Relaxed point defects in Ba2Ti3O8 (C2/m)

Each is one defect in a periodic cell, named by the atoms that it adds and removes. Nearby atoms may have rearranged, and its site needn't be the most stable one. Unless it was free, the lattice is the bulk crystal's, which may come from another functional.

O in place of one Ba atom (Ba9O41Ti15, charge -3, atomic moments summing to 0.8 μB), loosely relaxed in r2SCAN:
65
Lattice="-7.98 -3.0911 4.8628 2.7188 -3.0911 9.7548 -6.2262 9.2733 -0.0097" pbc="T T T"
O -1.314 1.35 0.389
O -5.597 3.45 1.912
O -8.395 6.168 2.206
Ti -0.937 1.572 2.306
O -2.184 3.123 2.28
O -5.873 6.292 2.279
Ti -7.224 7.751 2.273
Ti -7.01 4.799 2.381
O -2.226 -0.005 2.744
Ba -10.253 6.21 3.946
Ba -4.086 3.111 4.026
O -0.935 -1.571 4.164
O -0.867 1.521 4.157
O -6.495 -1.905 4.325
O -6.469 1.893 4.346
O -6.731 4.586 4.252
Ti -7.898 3.113 4.84
Ti -1.596 -0.017 4.975
O -9.229 1.791 5.371
O -9.252 4.434 5.45
O -3.076 4.941 5.418
O -3.139 1.262 5.482
Ba -5.337 6.588 5.495
O -3.158 -1.32 5.566
Ba -5.53 -0.047 5.72
Ba -11.707 3.15 5.762
O 0.239 -0.02 5.86
O -7.676 -3.079 6.749
O -7.519 3.044 6.773
O -1.531 0.01 6.926
O -7.638 -0.048 7.168
Ti -8.866 1.429 7.241
O -7.565 6.23 7.156
Ti -2.734 1.638 7.285
O -3.882 3.135 7.332
Ti -8.734 4.786 7.27
Ti -2.778 -1.632 7.367
O -3.835 -3.168 7.513
O -3.842 6.314 7.724
O -10.142 2.941 7.817
O -3.986 0.043 7.893
Ba 0.264 0.078 8.782
Ba -5.957 2.974 8.89
O -8.296 4.326 9.078
O -2.12 -1.252 9.168
O -2.191 1.437 9.154
O -8.391 1.636 9.155
Ti -9.654 3.031 9.671
Ti -3.39 0.055 9.83
O -4.845 4.879 10.122
O -4.856 1.197 10.311
O -10.748 4.527 10.339
Ba -7.064 -0.422 10.375
Ba -1.071 -3.087 10.469
O -4.485 -1.437 10.483
O -9.201 2.972 11.662
O -9.328 -0.044 11.929
Ti -10.464 1.44 12.114
Ti -4.218 -4.614 12.167
O -2.945 -3.12 12.266
Ti -4.315 -1.721 12.28
O -5.431 -3.147 12.504
O -5.62 -0.142 12.692
O -10.197 1.679 13.954
Ti -11.482 3.126 14.502

O in place of one Ti atom (Ba10O41Ti14, charge +2), loosely relaxed in r2SCAN:
65
Lattice="-7.98 -3.0911 4.8628 2.7188 -3.0911 9.7548 -6.2262 9.2733 -0.0097" pbc="T T T"
O -1.097 1.632 0.839
O -5.828 3.157 1.935
O -2.184 3.015 2.321
O -8.325 6.172 2.289
Ti -7.134 7.726 2.313
Ti -7.09 4.744 2.437
O -5.869 6.163 2.543
O -2.36 -0.509 3.053
Ba -10.328 6.169 3.881
Ba -4.292 3.153 4.014
O -6.608 -1.807 4.32
O -6.705 1.784 4.284
O -6.769 4.454 4.308
O -0.238 -0.924 4.363
O -0.269 0.557 4.468
Ti -8.074 3.096 4.745
Ti -2.122 -0.045 4.866
Ti -13.902 6.032 4.874
O -3.193 1.329 5.355
O -3.039 4.893 5.393
O -3.183 -1.386 5.53
O -9.362 1.81 5.454
O -9.23 4.463 5.493
Ba -5.474 6.283 5.632
Ba -5.645 0.018 5.786
Ba -11.803 3.184 5.823
O -13.462 5.636 6.628
O -1.494 0.036 6.824
O -7.535 3.002 6.82
O -9.058 -1.006 7.014
Ti -2.706 4.533 7.186
O -7.484 6.272 7.223
O -7.864 -0.112 7.287
Ti -2.634 1.651 7.344
Ti -8.857 1.776 7.303
O -3.932 3.109 7.317
Ti -8.699 4.877 7.275
O -3.746 -3.086 7.419
Ti -2.615 -1.516 7.421
O -10.147 3.026 7.835
O -3.864 6.156 7.795
O -3.998 -0.093 7.861
Ba -5.767 -3.114 8.782
Ba 0.22 0.083 8.872
Ba -5.937 3.153 8.975
O -2.281 1.429 9.145
O -8.387 4.471 9.147
O -2.148 -1.257 9.216
O -8.356 1.772 9.181
Ti -3.578 0.022 9.801
Ti -9.612 3.139 9.796
O -4.878 1.28 10.299
O -10.98 4.446 10.326
O -4.848 5.063 10.295
O -4.773 -1.376 10.363
Ba -7.304 -0.193 10.459
Ba -1.04 -3.015 10.672
O -9.275 3.126 11.651
O -9.409 -0.053 11.937
O -3.134 -3.107 12.15
Ti -4.391 -4.603 12.185
Ti -4.384 -1.706 12.211
O -5.634 -3.138 12.304
O -5.788 -0.029 12.674
O -10.068 1.683 13.893

O in place of one Ti atom (Ba10O41Ti14, charge +4, atomic moments summing to 1.7 μB), loosely relaxed in r2SCAN:
65
Lattice="-7.98 -3.0911 4.8628 2.7188 -3.0911 9.7548 -6.2262 9.2733 -0.0097" pbc="T T T"
O -5.869 3.08 1.919
O -8.225 6.239 2.282
Ti -7.055 4.633 2.353
O -5.715 6.022 2.441
Ti -6.805 7.5 2.42
O -1.385 1.368 3.047
O -2.407 0.436 3.102
Ba -10.344 6.103 3.798
Ba -4.15 2.965 3.872
O -0.551 -1.212 4.166
O -6.743 -1.749 4.331
O -0.784 1.416 4.257
O -6.648 1.801 4.295
O -6.61 4.442 4.287
Ti -7.831 3.171 4.824
Ti -13.872 6.013 4.785
Ti -1.96 -0.225 5.173
O -3.057 4.872 5.255
O -9.079 1.639 5.41
O -9.252 4.473 5.423
O -3.096 -1.566 5.573
O -3.17 1.151 5.552
Ba -11.648 3.004 5.725
Ba -5.632 6.256 5.767
Ba -5.679 0.021 5.915
O -13.396 5.519 6.539
O -7.495 3.197 6.759
O -1.286 -0.05 6.851
O -10.37 0.679 6.935
O -3.75 3.09 7.193
Ti -2.642 4.597 7.165
Ti -8.823 4.662 7.193
Ti -8.73 1.646 7.273
Ti -2.402 1.73 7.257
O -7.589 6.085 7.473
Ti -2.759 -1.781 7.553
O -3.865 -3.25 7.656
O -7.501 0.465 7.714
O -10.076 3.268 7.811
O -3.912 5.911 7.811
O -4.126 -0.466 7.958
Ba -5.661 3.249 8.749
Ba -6.106 -2.848 8.756
O -2.296 1.327 9.052
Ba 0.259 -0.271 9.152
O -8.181 3.953 9.236
O -2.177 -1.356 9.31
O -8.181 2.48 9.273
Ti -3.559 -0.043 9.731
Ti -10.083 3.278 9.736
O -4.758 1.369 10.249
O 1.268 -2.586 10.25
O -11.238 4.587 10.298
O -4.925 -1.316 10.419
Ba -7.185 0.218 10.405
O -5.015 5.223 10.44
Ba -1.29 -3.266 10.649
O -9.453 3.269 11.587
O -9.238 0.023 11.883
Ti -4.44 -4.463 12.213
O -3.25 -3.08 12.159
Ti -4.546 -1.586 12.22
O -5.73 -3.092 12.393
O -5.679 0.1 12.677
O -9.977 1.65 13.825

O in place of one Ti atom (Ba10O41Ti14, charge -2), loosely relaxed in r2SCAN:
65
Lattice="-7.98 -3.0911 4.8628 2.7188 -3.0911 9.7548 -6.2262 9.2733 -0.0097" pbc="T T T"
O -5.854 3.032 1.946
O -2.64 3.644 2.23
O -5.872 6.007 2.341
O -8.375 6.093 2.331
Ti -7.118 4.654 2.38
Ti -7.102 7.61 2.405
O -2.294 -0.428 3.04
Ba -10.342 6.26 3.926
Ba -4.258 3.063 4.057
O -6.57 -1.839 4.302
O -0.381 -1.428 4.255
O -6.693 1.755 4.347
O -6.678 4.429 4.277
Ti -1.676 0.005 4.795
Ti -7.924 3.131 4.922
Ti -14.008 6.035 4.892
O -9.391 1.972 5.342
O -3.106 1.241 5.426
O -3.072 4.888 5.427
O -9.213 4.577 5.467
O -8.911 -1.571 5.625
O -3.013 -1.405 5.558
Ba -5.506 -0.047 5.724
Ba -5.515 6.163 5.745
Ba -11.808 3.181 5.76
O -13.466 5.501 6.614
O -7.542 3.168 6.795
O -8.263 -1.236 6.884
O -1.379 0.019 6.924
O -7.819 0.164 6.928
Ti -9.209 1.579 7.234
Ti -2.76 4.473 7.226
Ti -2.617 -1.617 7.345
Ti -2.576 1.522 7.283
O -3.97 3.081 7.328
Ti -8.844 4.776 7.305
O -7.55 6.228 7.318
O -3.858 -3.068 7.504
O -3.969 -0.078 7.844
O -10.16 3.312 7.798
O -3.894 6.138 7.838
Ba -6.071 -3.095 8.847
Ba -6.01 3.117 8.93
Ba 0.233 0.041 9.045
O -8.564 1.748 9.086
O -2.272 1.37 9.175
O -8.346 4.453 9.233
O -2.161 -1.295 9.265
O -8.33 -1.907 9.502
Ti -3.515 -0.047 9.764
Ti -9.666 3.192 9.774
O -4.847 1.266 10.265
O -11.072 4.462 10.346
O -4.885 4.995 10.267
O -4.85 -1.39 10.355
Ba -7.309 0.054 10.575
Ba -0.988 -3.025 10.721
O -9.248 3.199 11.618
O -9.43 -0.06 11.988
Ti -4.366 -4.563 12.204
O -3.148 -3.089 12.151
Ti -4.47 -1.622 12.213
O -5.659 -3.132 12.372
O -5.691 -0.047 12.676
O -10.071 1.71 13.874

O in place of one Ti atom (Ba10O41Ti14, charge -4), loosely relaxed in r2SCAN:
65
Lattice="-7.98 -3.0911 4.8628 2.7188 -3.0911 9.7548 -6.2262 9.2733 -0.0097" pbc="T T T"
O -5.839 3.032 1.913
O -2.338 3.481 2.255
O -5.806 6.062 2.294
Ti -7.027 4.715 2.363
Ti -7.152 7.641 2.397
O -8.36 6.01 2.459
O -2.368 -0.534 3.038
Ba -4.123 3.039 3.947
Ba -10.42 6.307 3.888
O -6.765 -1.807 4.209
O -0.371 -1.411 4.249
O -6.602 4.426 4.238
O -6.631 1.81 4.293
Ti -1.695 -0.079 4.864
Ti -7.996 3.255 4.892
O -9.315 4.542 5.343
O -2.994 1.257 5.385
O -9.19 1.882 5.356
O -3.156 4.911 5.362
O -3.036 -1.38 5.494
Ba -5.56 -0.043 5.681
Ba -11.734 3.143 5.673
Ba -5.555 6.163 5.756
O -7.455 -3.588 6.607
O -7.571 3.385 6.76
O -1.459 -0.131 6.958
O -7.314 0.551 7.335
Ti -8.87 1.435 7.254
Ti -2.5 1.652 7.255
O -3.852 2.991 7.278
Ti -2.686 4.598 7.28
Ti -8.896 4.779 7.342
O -7.613 6.226 7.308
O -3.929 -3.071 7.351
Ti -2.654 -1.602 7.355
O -4.059 -0.182 7.843
O -10.267 3.384 7.79
O -4.085 5.747 7.823
Ba -6.071 -3.057 8.74
Ba -5.975 3.053 8.716
O -8.44 -1.716 8.862
Ba 0.244 0.075 9.014
O -2.258 1.35 9.108
O -8.628 1.867 9.151
O -8.468 4.503 9.196
O -2.217 -1.331 9.258
Ti -3.586 -0.076 9.697
Ti -9.876 3.184 9.684
Ti -3.651 6.102 9.744
O 1.335 -1.921 9.979
O -8.083 -2.157 10.23
O -4.784 1.34 10.243
O -4.884 -1.346 10.324
O -4.951 4.722 10.289
Ba -7.231 0.183 10.409
O -11.188 4.513 10.362
Ba -0.929 -3.066 10.614
O -9.405 3.154 11.618
O -9.297 -0.049 11.974
O -3.081 -3.069 12.113
Ti -4.307 -4.407 12.169
Ti -4.468 -1.494 12.253
O -5.614 -3.042 12.389
O -5.695 -0.031 12.648
O -10.035 1.729 13.866

O in place of one Ti atom (Ba10O41Ti14, charge -6), loosely relaxed in r2SCAN:
65
Lattice="-7.98 -3.0911 4.8628 2.7188 -3.0911 9.7548 -6.2262 9.2733 -0.0097" pbc="T T T"
Ti -6.226 9.24 0.051
O -1.232 1.185 0.462
O -5.882 2.953 1.926
O -5.896 5.78 1.955
Ti -7.264 4.544 2.244
O -2.415 3.8 2.351
Ti -6.793 7.438 2.357
O -2.125 -1.051 3.024
O -3.288 1.17 3.21
Ba -10.248 6.376 3.94
Ba -4.232 3.268 3.985
O -6.024 7.487 4.004
O -6.755 4.534 4.171
O -6.571 -1.737 4.344
Ti -2.189 0.347 4.357
O -0.528 1.032 4.38
O -6.613 1.861 4.365
Ti -7.892 3.181 4.884
O -9.187 1.916 5.385
O -9.271 4.557 5.415
O -3.013 -1.124 5.481
O -3.199 1.488 5.703
Ba -11.652 3.184 5.709
Ba -5.53 0.072 5.785
Ba -5.442 6.065 5.859
O -13.42 5.584 6.575
O -7.496 3.349 6.784
O -1.306 0.083 7.082
O -7.556 6.319 7.165
O -3.854 -2.923 7.319
Ti -2.531 -1.486 7.264
Ti -8.832 1.545 7.316
Ti -8.887 4.86 7.274
O -7.426 0.426 7.417
Ti -2.475 1.526 7.406
Ti -2.638 4.469 7.393
O -3.863 3.155 7.62
O -3.759 6.121 7.826
O -3.893 -0.082 7.86
O -10.222 3.539 7.859
Ba -6.02 -3.11 8.761
Ba -6.042 2.989 8.97
O -8.345 4.588 9.137
O -2.16 -1.427 9.246
Ba 0.269 -0.003 9.241
O -8.539 1.928 9.219
O -2.237 1.289 9.349
Ti -3.451 -0.143 9.776
Ti -9.698 3.352 9.786
O -4.95 1.038 10.144
O -4.715 4.734 10.164
O -4.851 -1.512 10.373
Ba -7.409 -0.12 10.367
O -10.869 1.817 10.428
O -11.153 4.48 10.395
Ba -0.833 -3.158 10.812
O -9.084 3.558 11.587
O -5.793 2.742 11.908
O -3.169 -3.042 12.128
O -9.28 -0.099 12.116
Ti -4.475 -1.657 12.208
Ti -4.306 -4.536 12.285
O -5.668 -3.124 12.481
O -5.738 -0.117 12.648
O -9.834 1.817 13.864

O in place of one Ti atom (Ba10O41Ti14, charge +3, atomic moments summing to 0.9 μB), loosely relaxed in r2SCAN:
65
Lattice="-7.98 -3.0911 4.8628 2.7188 -3.0911 9.7548 -6.2262 9.2733 -0.0097" pbc="T T T"
O -5.876 3.08 1.918
O -2.373 3.614 2.298
O -8.232 6.246 2.278
Ti -7.054 4.625 2.379
O -5.725 6.045 2.379
Ti -6.82 7.501 2.413
O -1.373 1.32 3.03
O -2.398 0.395 3.112
Ba -10.319 6.153 3.778
Ba -4.157 2.952 3.937
O -0.533 -1.228 4.172
O -0.774 1.389 4.24
O -6.615 4.471 4.233
O -6.766 -1.734 4.327
O -6.641 1.801 4.27
Ti -13.87 6.017 4.774
Ti -7.849 3.136 4.858
Ti -1.932 -0.226 5.194
O -9.116 1.792 5.341
O -3.08 4.878 5.281
O -9.245 4.521 5.416
O -3.058 -1.578 5.594
O -3.145 1.14 5.582
Ba -11.657 3.026 5.705
Ba -5.667 6.236 5.776
Ba -5.688 0.036 5.903
O -13.419 5.558 6.538
O -7.442 3.281 6.726
O -1.228 -0.027 6.858
Ti -8.89 1.538 7.221
O -3.722 3.084 7.214
Ti -8.792 4.636 7.182
Ti -2.625 4.602 7.17
Ti -2.367 1.725 7.268
O -7.58 6.085 7.49
Ti -2.744 -1.794 7.573
O -7.497 0.479 7.641
O -3.837 -3.256 7.696
O -10.089 3.259 7.796
O -3.92 5.893 7.809
O -4.102 -0.451 7.949
Ba -5.681 3.244 8.736
Ba -6.081 -2.864 8.77
O -2.266 1.323 9.056
O -8.204 3.934 9.239
O -2.168 -1.344 9.321
Ba 0.289 -0.204 9.282
O -8.218 2.463 9.278
Ti -3.574 -0.029 9.736
Ti -10.1 3.266 9.728
O 1.259 -2.596 10.23
O -4.768 1.365 10.224
Ba -7.192 0.209 10.326
O -11.255 4.579 10.3
O -4.919 -1.323 10.405
O -5.009 5.213 10.412
Ba -1.3 -3.282 10.62
O -9.463 3.275 11.585
O -9.211 0.032 11.892
O -3.266 -3.083 12.146
Ti -4.46 -4.445 12.205
Ti -4.566 -1.564 12.222
O -5.748 -3.088 12.403
O -5.685 0.088 12.649
O -9.949 1.675 13.825

O in place of one Ti atom (Ba10O41Ti14, charge +1, atomic moments summing to 0.9 μB), loosely relaxed in r2SCAN:
65
Lattice="-7.98 -3.0911 4.8628 2.7188 -3.0911 9.7548 -6.2262 9.2733 -0.0097" pbc="T T T"
O -1.329 1.463 0.776
O -5.717 3.324 1.895
O -8.332 6.144 2.306
Ti -7.163 7.703 2.303
O -1.997 2.893 2.388
Ti -7.044 4.73 2.442
O -5.873 6.185 2.567
O -2.371 -0.52 3.044
Ba -10.343 6.18 3.859
Ba -4.284 3.142 4.004
O -0.23 -0.887 4.342
O -6.665 1.788 4.298
O -6.778 4.436 4.302
O -6.716 -1.839 4.359
O -0.278 0.595 4.417
Ti -8.073 3.069 4.792
Ti -13.957 5.948 4.825
Ti -2.102 -0.058 4.861
O -3.2 1.301 5.33
O -9.312 4.425 5.437
O -3.146 4.933 5.374
O -3.087 -1.449 5.507
O -9.242 1.72 5.565
Ba -5.538 6.276 5.658
Ba -5.588 -0.044 5.753
Ba -11.803 3.162 5.848
O -13.514 5.627 6.606
O -1.455 0.038 6.801
O -7.548 3.184 6.842
O -9.059 -1.153 6.861
Ti -2.723 4.512 7.13
Ti -2.651 1.618 7.323
O -3.942 3.083 7.285
Ti -8.807 4.756 7.277
O -7.514 6.237 7.27
O -3.756 -3.047 7.371
Ti -2.525 -1.593 7.405
Ti -8.549 1.609 7.382
O -7.198 0.507 7.588
O -10.159 3.318 7.831
O -3.922 6.1 7.799
O -3.932 -0.029 7.851
Ba -5.771 -3.053 8.755
Ba 0.186 0.171 8.875
Ba -5.951 3.103 8.937
O -2.249 1.462 9.121
O -2.111 -1.238 9.215
O -8.393 4.486 9.195
O -8.573 1.795 9.286
Ti -9.745 3.245 9.696
Ti -3.552 0.045 9.779
O -4.89 1.258 10.309
O -4.898 4.998 10.283
O -4.679 -1.394 10.398
Ba -7.272 -0.162 10.367
O -11.112 4.49 10.354
Ba -1.124 -3.049 10.686
O -9.366 3.193 11.652
O -9.433 -0.046 11.84
Ti -4.398 -4.658 12.203
O -3.181 -3.153 12.214
Ti -4.483 -1.747 12.255
O -5.686 -3.135 12.35
O -5.799 -0.134 12.698
O -10.072 1.636 13.864

O in place of one Ti atom (Ba10O41Ti14, charge +5, atomic moments summing to 0.8 μB), loosely relaxed in r2SCAN:
65
Lattice="-7.98 -3.0911 4.8628 2.7188 -3.0911 9.7548 -6.2262 9.2733 -0.0097" pbc="T T T"
O -5.872 3.047 1.93
Ti -7.039 4.645 2.322
O -8.226 6.24 2.259
O -5.723 6.034 2.444
Ti -6.817 7.516 2.407
O -2.465 0.473 3.116
O -1.469 1.424 3.064
Ba -10.346 6.103 3.778
Ba -4.176 2.95 3.959
O -0.566 -1.189 4.148
O -0.828 1.455 4.249
O -6.766 -1.738 4.304
O -6.705 1.775 4.338
O -6.555 4.427 4.274
Ti -7.843 3.255 4.797
Ti -13.891 6.029 4.776
Ti -1.963 -0.23 5.18
O -8.725 1.487 5.324
O -3.093 4.866 5.285
O -9.296 4.404 5.414
O -3.104 -1.579 5.576
O -3.179 1.132 5.586
Ba -11.714 3.049 5.714
Ba -5.646 6.283 5.771
Ba -5.651 -0.028 5.899
O -13.398 5.519 6.526
O -7.462 3.236 6.754
O -1.275 -0.064 6.854
O -10.321 0.837 7.13
O -3.748 3.068 7.228
Ti -8.836 4.649 7.202
Ti -2.654 4.582 7.178
Ti -8.564 1.665 7.258
Ti -2.4 1.718 7.271
O -7.618 6.057 7.433
Ti -2.78 -1.8 7.546
O -3.88 -3.296 7.654
O -7.422 0.443 7.747
O -10.065 3.134 7.771
O -3.933 5.898 7.815
O -4.122 -0.492 7.972
Ba -6.121 -2.834 8.756
Ba -5.641 3.311 8.79
Ba 0.256 -0.236 9.146
O -2.255 1.291 9.065
O -8.225 3.961 9.194
O -2.165 -1.38 9.296
O -8.155 2.497 9.252
Ti -3.528 -0.058 9.739
Ti -10.1 3.243 9.731
O -4.72 1.37 10.236
O 1.261 -2.539 10.266
O -11.233 4.572 10.263
O -4.946 -1.307 10.417
Ba -7.195 0.252 10.417
O -5.031 5.275 10.461
Ba -1.311 -3.282 10.65
O -9.463 3.272 11.569
O -9.24 0.012 11.908
Ti -4.455 -4.465 12.194
O -3.292 -3.06 12.157
Ti -4.604 -1.602 12.184
O -5.773 -3.104 12.337
O -5.683 0.126 12.67
O -9.977 1.675 13.822

O in place of one Ti atom (Ba10O41Ti14, charge -1, atomic moments summing to 0.9 μB), loosely relaxed in r2SCAN:
65
Lattice="-7.98 -3.0911 4.8628 2.7188 -3.0911 9.7548 -6.2262 9.2733 -0.0097" pbc="T T T"
O -5.871 3.024 1.936
O -2.553 3.581 2.269
O -5.889 6.009 2.333
O -8.388 6.11 2.299
Ti -7.129 4.667 2.366
Ti -7.13 7.629 2.39
O -2.315 -0.404 3.017
Ba -10.334 6.245 3.922
Ba -4.258 3.081 4.038
O -0.41 -1.424 4.231
O -6.668 -1.839 4.344
O -6.692 1.764 4.344
O -6.71 4.441 4.259
Ti -1.69 0.018 4.764
Ti -13.962 5.943 4.848
Ti -7.926 3.126 4.922
O -3.099 1.259 5.412
O -9.336 1.896 5.371
O -3.071 4.886 5.398
O -3.04 -1.392 5.536
O -9.259 4.527 5.453
Ba -5.446 -0.018 5.663
Ba -5.534 6.157 5.733
Ba -11.815 3.145 5.765
O -8.76 -1.4 5.883
O -13.473 5.478 6.604
O -7.55 3.196 6.795
O -7.954 -1.188 6.92
O -1.37 0.015 6.888
O -7.699 0.152 7.239
Ti -2.762 4.461 7.178
Ti -2.635 -1.61 7.323
Ti -2.569 1.526 7.264
Ti -9.21 1.64 7.274
O -3.966 3.07 7.304
Ti -8.853 4.798 7.283
O -7.573 6.221 7.27
O -3.873 -3.069 7.473
O -3.967 -0.078 7.825
O -10.175 3.277 7.799
O -3.894 6.097 7.821
Ba -6.057 -3.106 8.851
Ba -5.986 3.146 8.938
Ba 0.195 0.002 9.072
O -8.525 1.792 9.107
O -2.17 -1.312 9.243
O -2.259 1.351 9.158
O -8.386 4.471 9.207
O -8.356 -1.895 9.42
Ti -3.522 -0.051 9.748
Ti -9.662 3.2 9.798
O -4.843 1.266 10.249
O -4.917 5.089 10.256
O -4.844 -1.405 10.354
O -11.077 4.464 10.355
Ba -7.311 0.041 10.552
Ba -1.116 -3.059 10.729
O -9.268 3.191 11.634
O -9.432 -0.057 11.968
Ti -4.421 -4.551 12.21
O -3.186 -3.117 12.203
Ti -4.506 -1.606 12.214
O -5.702 -3.139 12.374
O -5.711 -0.077 12.676
O -10.063 1.662 13.86

O in place of one Ti atom (Ba10O41Ti14, charge -3, atomic moments summing to 0.8 μB), loosely relaxed in r2SCAN:
65
Lattice="-7.98 -3.0911 4.8628 2.7188 -3.0911 9.7548 -6.2262 9.2733 -0.0097" pbc="T T T"
O -5.815 3.046 1.921
O -2.283 3.464 2.297
Ti -6.992 4.701 2.423
O -5.785 6.106 2.381
Ti -7.092 7.606 2.405
O -8.32 5.974 2.503
O -2.481 -0.677 3.047
Ba -10.44 6.261 3.861
Ba -4.113 3.047 3.969
O -6.792 -1.813 4.169
O -0.365 -1.273 4.268
O -6.633 1.797 4.295
O -6.57 4.414 4.284
Ti -1.934 -0.219 4.797
Ti -7.991 3.246 4.925
O -3.077 1.184 5.364
O -9.169 1.867 5.384
O -9.31 4.537 5.371
O -3.162 4.913 5.378
O -3.093 -1.468 5.524
Ba -5.594 -0.071 5.706
Ba -11.731 3.12 5.696
Ba -5.55 6.209 5.736
O -7.444 -3.543 6.631
O -7.562 3.374 6.781
O -1.401 -0.144 6.878
Ti -2.494 1.592 7.248
O -3.838 2.94 7.246
Ti -8.832 1.439 7.294
Ti -2.72 4.553 7.268
O -7.579 6.216 7.332
O -3.89 -3.058 7.433
Ti -2.583 -1.617 7.423
O -7.263 0.564 7.405
Ti -8.896 4.76 7.361
O -3.989 -0.136 7.837
O -10.249 3.375 7.802
O -4.158 5.622 7.848
O -8.756 -1.526 8.606
Ba -5.917 3.082 8.697
Ba -6.008 -3.033 8.78
Ba 0.278 0.077 9.021
O -2.21 1.347 9.1
O -8.611 1.852 9.198
O -8.455 4.485 9.209
O -2.192 -1.316 9.271
Ti -3.574 -0.022 9.699
Ti -9.854 3.17 9.699
Ti -3.637 6.084 9.734
O -8.372 -1.924 9.831
O 1.342 -1.95 9.947
O -4.896 -1.281 10.315
O -4.721 1.395 10.263
O -4.913 4.7 10.345
O -11.182 4.523 10.353
Ba -7.165 0.264 10.5
Ba -0.926 -3.091 10.599
O -9.424 3.172 11.619
O -9.299 -0.106 11.914
Ti -4.281 -4.38 12.14
O -3.077 -3.03 12.088
O -5.607 -3.014 12.339
Ti -4.435 -1.482 12.256
O -5.662 0.004 12.673
O -10.04 1.697 13.853

O in place of one Ti atom (Ba10O41Ti14, charge -5, atomic moments summing to 0.9 μB), loosely relaxed in r2SCAN:
65
Lattice="-7.98 -3.0911 4.8628 2.7188 -3.0911 9.7548 -6.2262 9.2733 -0.0097" pbc="T T T"
Ti -6.255 9.24 0.03
O -1.274 1.181 0.394
O -5.818 2.972 1.93
O -2.309 3.559 2.312
Ti -7.107 4.581 2.344
O -8.333 5.925 2.316
O -5.765 5.943 2.273
Ti -6.91 7.495 2.371
O -2.322 -0.91 2.939
O -3.402 0.725 3.506
Ba -10.3 6.371 3.874
Ba -4.13 3.145 3.96
O -0.306 -1.425 4.203
O -6.592 4.425 4.244
O -6.645 -1.716 4.276
O -6.659 1.777 4.299
O -0.536 1.215 4.405
Ti -1.924 0.097 4.601
Ti -7.912 3.194 4.892
O -9.193 1.918 5.393
O -9.233 4.582 5.391
O -3.012 -1.296 5.547
O -2.992 4.899 5.484
Ba -5.462 0.035 5.73
O -3.113 1.428 5.668
Ba -11.675 3.221 5.69
Ba -5.496 6.173 5.747
O -13.5 5.618 6.615
O -7.484 3.356 6.77
O -1.311 0.052 6.943
Ti -2.543 -1.559 7.338
Ti -8.824 1.469 7.302
Ti -2.665 4.519 7.341
Ti -8.851 4.805 7.301
O -7.532 6.275 7.252
O -3.843 -2.998 7.447
O -7.317 0.489 7.394
Ti -2.426 1.568 7.375
O -3.83 3.135 7.552
O -10.165 3.414 7.802
O -3.844 6.099 7.787
O -3.897 -0.079 7.87
Ba -6.093 -3.048 8.797
Ba -6.027 2.994 8.889
Ba 0.299 0.034 9.143
O -8.556 1.867 9.213
O -8.354 4.519 9.167
O -2.118 -1.343 9.252
O -2.184 1.33 9.293
Ti -9.745 3.27 9.741
Ti -3.476 -0.09 9.75
O -4.803 1.219 10.227
O -4.756 4.722 10.21
O -4.849 -1.388 10.324
O -11.178 4.474 10.305
Ba -7.314 -0.011 10.421
Ba -0.881 -3.082 10.68
O -9.216 3.414 11.587
O -3.193 -3.071 12.005
O -9.258 -0.044 12.085
Ti -4.362 -4.539 12.215
Ti -4.427 -1.641 12.204
O -5.682 -3.081 12.359
O -5.681 -0.009 12.653
O -9.928 1.827 13.869

Ba in place of one O atom (Ba11O39Ti15, charge +4), loosely relaxed in r2SCAN:
65
Lattice="-7.98 -3.0911 4.8628 2.7188 -3.0911 9.7548 -6.2262 9.2733 -0.0097" pbc="T T T"
O -1.164 1.234 0.549
O -5.805 3.02 1.84
O -5.78 6.086 2.212
O -2.13 2.855 2.333
Ti -7.067 4.652 2.264
O -8.293 6.103 2.274
Ti -0.761 1.328 2.42
Ti -6.983 7.49 2.402
O -2.186 -0.101 2.846
Ba -10.304 6.143 3.818
Ba -4.136 3.158 3.972
O -6.692 4.469 4.099
O -6.506 -1.832 4.319
O -0.609 -1.517 4.305
O -0.597 1.263 4.329
O -6.595 1.877 4.266
Ti -1.983 -0.077 4.691
Ti -7.966 3.189 4.707
O -3.146 5.087 5.348
O -3.103 1.291 5.436
O -9.295 4.407 5.407
O -3.15 -1.359 5.488
Ba -11.722 3.015 5.532
O -9.091 1.812 5.598
Ba -5.513 0.077 5.663
Ba -5.751 5.863 5.89
O -7.157 3.482 6.613
O -1.247 0.037 6.779
O -7.474 -3.2 6.882
Ti -8.813 1.033 7.249
Ti -2.494 1.919 7.159
O -3.808 3.263 7.166
Ti -8.609 4.394 7.249
O -8.167 6.198 7.247
Ti -2.432 -1.275 7.319
O -7.496 -0.244 7.336
O -10.372 3.778 7.795
O -3.867 6.215 7.795
Ba -5.092 -3.067 7.91
O -4.109 -0.624 7.851
Ba -5.756 3.083 8.842
O -2.49 1.37 8.897
O -8.773 1.773 8.879
O -8.241 4.25 9.125
O -2.026 -1.211 9.192
Ba 0.323 0.019 9.218
Ti -9.902 3.334 9.629
Ti -3.597 -0.175 9.708
O -4.831 1.179 10.188
O -4.843 -1.532 10.309
Ba -7.294 0.224 10.321
O -10.99 4.72 10.314
O -4.668 4.805 10.287
Ba -1.025 -3.163 10.518
Ba -6.89 -3.167 10.574
O -9.319 3.193 11.575
O -9.243 0.164 11.957
Ti -10.565 1.672 12.048
O -2.998 -3.056 12.187
Ti -4.264 -1.616 12.243
Ti -4.193 -4.507 12.295
O -5.473 -3.093 12.611
O -5.703 -0.04 12.611
O -10.085 1.746 13.927
Ti -11.414 3 14.537
